Relaxed surfaces of YO2 (C2/m)

Miller indices refer to the conventional cell with roughly a = 14.7 Å, b = 3.8 Å, c = 25.7 Å, beta = 94.4°. A slab's termination, or an adsorbate's site, needn't be the most stable one. Unless it was free, the lattice is the bulk crystal's, which may come from another functional.

A (313) slab (144 O and 72 Y atoms), relaxed in r2SCAN+rVV10 with the first 120 atoms held:
216
Lattice="9.2666 0 0 -4.0093 27.4636 0 0 0 30.1111" pbc="T T F"
O 5.429 3.947 12.072
O -2.003 19.486 12.138
O 0.03 2.539 12.153
Y 1.121 6.854 12.226
O 1.864 18.134 12.241
Y 4.609 6.164 12.28
O 5.688 10.439 12.327
Y -2.835 21.72 12.343
Y 2.944 22.41 12.288
O 0.289 9.087 12.431
O -1.744 26.034 12.416
O 2.123 24.626 12.497
O 8.038 6.628 12.747
O 2.63 5.238 12.829
O 0.586 22.197 12.809
Y 7.191 8.823 12.925
Y 3.717 9.584 12.911
O 4.453 20.793 12.891
Y -0.228 24.42 13.025
Y 5.538 25.108 12.959
O 4.868 1.27 13.094
O 2.863 11.868 13.117
O -0.878 13.069 13.058
O 1.286 15.454 13.247
O 6.7 16.897 13.193
O 4.726 27.326 13.175
O 1.373 9.299 13.414
O 5.223 7.928 13.495
O 3.186 24.9 13.486
Y 2.882 0.342 13.635
Y 0.513 11.446 13.561
Y 6.313 12.243 13.567
O -2.215 23.495 13.567
Y 2.376 27.122 13.704
O 7.472 3.968 13.772
Y -1.056 15.22 13.773
Y 4.744 16.018 13.779
O 0.034 19.535 13.845
O 2.072 2.563 13.854
O 3.884 18.164 13.926
O -1.443 10.566 14.147
O 3.972 12.01 14.093
O 0.531 0.137 14.165
O 2.395 15.596 14.222
O 0.389 26.193 14.246
Y 5.485 3.043 14.315
O 6.136 14.395 14.281
Y -0.28 2.356 14.381
O 0.805 6.67 14.449
Y 1.54 17.88 14.429
Y -1.933 18.64 14.415
O 4.671 5.267 14.531
O 2.627 22.226 14.511
O -2.78 20.835 14.592
O 3.134 2.837 14.843
O 7.001 1.429 14.924
O 4.969 18.376 14.909
Y 8.092 5.744 14.997
O -0.431 17.025 15.012
Y 2.314 5.054 15.051
O 3.393 9.329 15.099
Y 4.136 20.61 15.114
Y 0.648 21.3 15.06
O 7.26 7.978 15.202
O 5.228 24.925 15.187
O -0.172 23.517 15.268
O 5.742 5.519 15.519
O 0.335 4.128 15.6
O -1.709 21.087 15.58
Y 4.895 7.714 15.696
Y 1.422 8.474 15.682
O 2.157 19.684 15.662
Y 3.242 23.998 15.73
O 6.093 11.959 15.83
Y -2.523 23.311 15.796
O 2.573 0.161 15.865
O 0.567 10.758 15.889
O 2.431 26.217 15.946
O -1.01 14.344 16.018
O 4.405 15.788 15.964
O -0.922 8.19 16.185
O 2.928 6.819 16.266
Y 7.485 10.336 16.332
Y 4.018 11.134 16.339
O 4.756 22.386 16.339
O 0.89 23.791 16.258
Y -3.423 26.696 16.407
O 5.177 2.859 16.544
Y 5.915 14.111 16.544
Y 0.08 26.012 16.476
O 9.043 1.454 16.625
Y 2.449 14.908 16.55
O -2.261 18.426 16.616
O 1.589 17.055 16.697
O 5.528 9.457 16.918
O 1.676 10.9 16.864
O 3.493 26.491 16.936
O 0.099 14.486 16.994
O -1.906 25.084 17.017
Y 3.19 1.934 17.086
O 3.84 13.285 17.053
Y 6.691 1.246 17.152
O 7.776 5.561 17.22
Y -0.755 16.77 17.201
Y 5.038 17.531 17.186
O 2.376 4.157 17.302
O 0.332 21.116 17.282
O 4.191 19.726 17.364
O 0.839 1.728 17.615
O 4.706 0.32 17.695
O 2.673 17.267 17.68
Y 0.018 3.944 17.823
Y 5.797 4.634 17.769
O 6.54 15.915 17.784
Y -1.647 20.19 17.831
O 1.098 8.22 17.87
Y 1.841 19.5 17.885
O 4.965 6.868 17.973
O -2.468 22.407 18.039
O 2.932 23.815 17.958
O 5.864 18.225 7.74
O 2.188 19.337 7.714
O -0.777 20.742 8.209
Y 3.567 17.802 8.39
Y 0.228 18.551 8.356
O 4.762 21.877 8.36
O -2.246 18.038 8.681
O 1.597 16.897 8.81
Y 6.179 20.266 8.931
Y 2.771 21.115 8.887
O 1.789 23.301 8.908
O -1.945 24.512 9.04
O 0.249 20.709 9.304
Y 5.34 23.655 9.533
O 4.2 19.454 9.579
Y -0.52 22.948 9.604
O 4.373 25.866 9.603
O 0.635 27.146 9.743
O 2.823 23.34 9.994
O -2.439 22.012 10.188
Y -1.36 26.298 10.209
O 1.705 1.029 10.286
Y 2.082 25.579 10.308
O 7.218 2.344 10.397
O 3.625 16.729 10.449
O -0.219 18.162 10.418
O 5.407 26.006 10.676
Y 5.24 1.487 10.882
O 0.132 24.642 10.858
Y 8.679 0.791 10.97
O 4.361 3.736 11.036
Y 1.212 16.45 10.993
Y -2.173 17.217 11.024
O 0.545 5.033 11.065
O 6.17 19.401 11.148
O 2.314 20.693 11.057
O 2.741 1.257 11.341
O 4.737 16.78 11.436
Y 7.83 4.162 11.544
O -0.748 15.728 11.513
O 2.725 27.299 11.533
Y 2.006 3.499 11.653
O 6.981 6.456 11.691
O 3.131 7.706 11.739
Y 3.839 19.013 11.696
Y 0.371 19.839 11.678
O 4.912 23.342 11.723
O -0.488 22.013 11.809
O 3.45 4.341 18.302
O 7.317 3.012 18.388
Y 2.591 6.515 18.434
Y -0.877 7.341 18.415
O -0.169 18.648 18.372
O 5.247 19.898 18.421
Y 0.956 22.855 18.459
O 3.71 10.626 18.598
Y 4.399 22.192 18.568
O -3.772 26.518 18.578
O 7.492 9.574 18.675
O 0.221 25.097 18.77
O 6.058 6.953 18.963
O 2.417 21.321 19.046
O 0.648 5.661 19.054
Y 5.135 9.137 19.087
Y 1.75 9.904 19.118
O -1.399 22.618 19.075
Y 3.55 25.563 19.141
Y -2.278 24.867 19.229
O 2.83 1.712 19.253
O 6.821 0.348 19.435
O 3.181 8.192 19.693
O -0.663 9.625 19.662
O 5.011 24.01 19.714
Y 0.88 0.775 19.804
O 1.256 25.325 19.825
Y 4.322 0.056 19.902
O 5.401 4.342 19.923
O 0.139 3.014 20.117
O -1.682 26.672 20.368
O 7.855 0.488 20.508
Y 3.482 3.406 20.507
O 8.029 6.9 20.532
Y 6.889 2.699 20.578
O 2.713 5.645 20.807
O 4.907 1.842 21.071
O 1.172 3.053 21.203
Y 0.191 5.239 21.224
Y 6.05 6.088 21.18
O 1.365 9.457 21.301
O 5.208 8.316 21.43
Y -0.605 8.552 21.722
O 7.466 4.477 21.752
Y 2.734 7.803 21.756
O 3.739 5.612 21.902
O 0.774 7.017 22.397
O 6.365 8.129 22.371

A (31-1) slab (144 O and 72 Y atoms), relaxed in r2SCAN+rVV10 with the first 120 atoms held:
216
Lattice="9.2666 0 0 -3.9244 25.5547 0 0 0 30.7188" pbc="T T F"
O 6.785 15.827 12.067
O 2.881 4.025 12.241
O 3.969 17.287 12.178
Y 4.221 20.006 12.188
Y 0.304 8.234 12.35
O 0.08 5.524 12.361
Y -1.849 17.928 12.412
O -1.624 20.638 12.401
O 4.841 22.137 12.521
Y 3.502 6.156 12.574
O 3.754 8.875 12.584
O 0.938 10.335 12.695
O 1.37 14.55 12.742
O 0.277 1.299 12.8
Y 1.625 17.249 12.755
O 6.747 2.794 12.924
Y 6.99 5.558 12.923
Y 4.829 15.289 12.977
O 5.053 17.905 12.972
Y 0.894 3.427 13.131
O 1.151 6.179 13.142
O 2.242 19.409 13.084
O 7.603 7.675 13.252
Y -0.971 14.568 13.317
O 3.017 24.128 13.36
O 4.145 0.067 13.484
Y 4.396 2.836 13.489
O -0.793 12.32 13.607
O 2.48 15.102 13.559
Y 7.558 0.698 13.691
O 7.81 3.47 13.697
O -0.346 16.731 13.652
O 5.01 4.962 13.818
O 0.417 21.402 13.922
Y 1.794 0.112 14.05
O -2.383 22.894 14.044
O 5.773 9.633 14.089
O 6.22 14.045 14.134
O 2.948 11.263 14.181
O 5.207 0.743 14.257
Y 1.032 23.528 14.251
O 2.41 2.237 14.38
Y 6.398 11.796 14.424
O -2.176 18.689 14.489
O 4.276 20.185 14.598
Y 4.533 22.938 14.609
O 3.185 6.955 14.657
O 0.374 8.46 14.768
Y 0.598 11.075 14.764
Y -1.562 20.807 14.818
O -1.32 23.57 14.817
O 5.15 25.065 14.94
Y 3.802 9.115 14.985
O 4.057 11.814 14.998
O 4.49 16.03 15.046
O 0.586 4.227 15.22
O 1.673 17.49 15.156
Y 1.926 20.208 15.166
O 7.051 5.726 15.34
Y 7.276 8.436 15.328
Y 5.123 18.13 15.391
O 5.347 20.84 15.379
O 2.546 22.34 15.499
Y 1.206 6.358 15.553
O 1.458 9.077 15.562
O -1.358 10.537 15.673
O -0.925 14.753 15.72
Y -0.67 17.451 15.733
O 7.249 1.502 15.779
O 4.452 2.996 15.902
Y 4.694 5.76 15.901
Y 2.533 15.491 15.955
O 2.758 18.107 15.95
Y 7.866 3.629 16.11
O 8.123 6.382 16.121
O -0.053 19.612 16.062
O 5.308 7.877 16.23
Y 6 14.77 16.295
O 0.722 24.33 16.339
O 1.849 0.269 16.462
Y 2.1 3.039 16.467
O 0.184 15.304 16.538
O 6.178 12.522 16.585
O 6.625 16.934 16.63
Y 5.262 0.9 16.669
O 5.514 3.673 16.675
O 2.715 5.164 16.797
O -1.879 21.605 16.9
Y 8.765 0.314 17.028
O 4.589 23.097 17.022
O 3.478 9.835 17.067
O 3.925 14.247 17.112
O 2.911 0.946 17.235
O 0.652 11.465 17.159
Y -1.264 23.731 17.23
O 0.115 2.439 17.359
Y 4.103 11.999 17.402
O 4.795 18.892 17.467
O 0.889 7.157 17.635
O 1.98 20.387 17.577
Y 2.237 23.14 17.588
O 7.345 8.662 17.747
Y -1.697 11.278 17.742
Y 5.409 21.009 17.796
O -3.616 23.773 17.795
O 2.854 25.267 17.919
Y 1.506 9.318 17.964
O 1.761 12.016 17.977
O 2.194 16.232 18.024
O -0.622 17.692 18.135
Y -0.37 20.411 18.144
O 7.557 4.429 18.198
O 4.756 5.929 18.318
Y 4.98 8.639 18.307
Y 2.827 18.333 18.369
O 3.051 21.043 18.358
Y 8.177 6.561 18.531
O -0.837 9.28 18.541
O 0.25 22.542 18.478
O 5.613 10.739 18.652
O 3.725 11.496 7.738
O 1.215 9 8.188
O 7.422 10.58 8.451
Y 1.827 11.072 8.533
O 4.929 8.014 8.592
O 7.876 6.443 8.766
Y 5.158 10.482 8.815
Y -0.802 8.58 8.995
O -0.626 11.175 9.036
O 2.37 5.308 9.242
O 5.27 3.787 9.359
Y 2.631 7.903 9.428
Y 5.885 5.92 9.583
O 5.965 8.428 9.589
O -0.251 2.574 9.841
O 2.653 1.1 9.942
O 3.27 9.943 9.883
Y 0.047 5.328 9.989
O 3.427 5.858 10.147
Y 3.271 3.228 10.164
O 0.682 7.396 10.356
O 2.471 25.39 10.416
O 1.449 11.929 10.532
O 5.383 23.94 10.492
Y 6.718 2.656 10.559
Y 0.65 0.507 10.721
O 0.793 3.22 10.693
O 7.358 4.741 10.9
O 2.78 21.174 11.011
O -0.138 22.663 10.962
O -1.19 9.336 11.091
Y 0.186 25.502 11.122
O 7.435 0.517 11.244
O 5.281 11.031 11.196
Y -0.531 11.399 11.344
Y 3.375 23.322 11.265
O 4.756 2.033 11.463
O 0.184 18.448 11.579
O -2.703 19.998 11.57
O 5.48 6.702 11.667
Y -2.428 22.778 11.679
O 2.671 8.196 11.835
Y 2.886 10.912 11.792
Y 0.776 20.59 11.82
O 0.902 23.34 11.796
Y 6.07 8.861 11.988
O 6.412 11.626 11.969
O -1.777 24.86 12.022
O 4.909 1.707 18.697
O 5.986 14.94 18.75
Y 6.328 17.706 18.73
O 2.23 3.227 18.923
Y 2.355 5.977 18.899
Y 0.245 15.655 18.927
O 0.461 18.371 18.884
Y 5.56 3.789 19.04
O 5.834 6.569 19.149
O 2.948 8.119 19.14
O -2.349 19.864 19.052
O -1.624 24.534 19.256
Y 3.663 15.167 19.374
O 8.887 0.495 19.475
Y -0.243 3.245 19.454
O -2.149 15.536 19.523
Y 2.945 1.065 19.597
O 4.321 17.231 19.627
O 0.352 5.392 19.708
O 3.27 3.904 19.757
O 5.04 21.825 19.819
Y 6.406 0.505 19.998
O 2.338 23.347 20.025
O 7.015 2.627 20.227
O 1.683 14.638 20.187
Y -3.586 23.911 20.159
O 0.661 1.177 20.303
O 2.45 19.171 20.363
O -0.296 20.709 20.572
Y -0.14 23.338 20.555
Y 3.085 21.238 20.73
O -0.138 16.623 20.836
O 0.479 25.466 20.777
O 3.383 23.992 20.877
O 6.433 18.138 21.13
Y -2.754 20.646 21.136
Y 0.5 18.664 21.291
O -2.138 22.78 21.359
O 0.762 21.259 21.477
O 3.758 15.392 21.683
Y 3.934 17.987 21.724
Y -2.026 16.085 21.904
O 4.523 20.124 21.953
O -1.797 18.553 22.127
Y 1.305 15.495 22.186
O 4.976 15.986 22.268
O 1.916 17.566 22.531
O -0.593 15.071 22.981
